Relaxed structures: CaI2 on MoSSe

In the stack, the two sheets are strained by up to about 3% to share a cell.

The stack (Ca7I14Mo13S13Se13), relaxed in r2SCAN+rVV10:
60
Lattice="11.7695 0 0 -5.8848 10.1927 0 0 0 24.4825" pbc="T T F"
S 6.787 0.259 7.01
S 3.624 1.046 7.011
S 0.454 1.835 7.002
S 9.053 2.617 7.008
S 5.885 3.397 7.011
S 2.714 4.183 7.012
S -0.452 4.967 7.012
S 8.152 5.749 7.01
S 4.978 6.53 7.004
S 1.808 7.317 7.009
S -1.358 8.101 7.012
S -4.522 8.885 7
S 4.07 9.669 6.997
Mo 0 0.001 8.506
Mo 8.6 0.784 8.517
Mo 5.432 1.568 8.53
Mo 2.263 2.353 8.524
Mo -0.906 3.137 8.522
Mo 7.696 3.921 8.527
Mo 4.527 4.704 8.527
Mo 1.358 5.488 8.528
Mo -1.81 6.273 8.528
Mo 6.791 7.057 8.516
Mo 3.622 7.84 8.515
Mo 0.453 8.624 8.527
Mo -2.716 9.41 8.523
Se 6.795 0.259 10.212
Se 3.616 1.045 10.213
Se 0.448 1.822 10.199
Se 9.055 2.607 10.208
Se 5.886 3.399 10.217
Se 2.716 4.182 10.215
Se -0.453 4.963 10.215
Se 8.146 5.754 10.212
Se 4.983 6.542 10.202
Se 1.817 7.32 10.209
Se -1.36 8.104 10.214
Se -4.534 8.89 10.194
Se 4.08 9.669 10.189
I 5.354 1.143 13.911
I 1.157 2.602 13.919
I 8.715 4.055 13.913
I 4.511 5.501 13.917
I 0.307 6.964 13.912
I -3.886 8.417 13.924
I 3.667 9.881 13.931
Ca 0.312 0.171 15.713
Ca 7.874 1.627 15.712
Ca 3.674 3.082 15.712
Ca -0.532 4.539 15.711
Ca 7.036 5.994 15.712
Ca 2.831 7.448 15.712
Ca -1.37 8.906 15.711
I 2.832 0.655 17.496
I 10.399 2.112 17.496
I 6.195 3.567 17.496
I 1.991 5.024 17.496
I -2.212 6.479 17.496
I 5.354 7.936 17.495
I 1.15 9.391 17.496
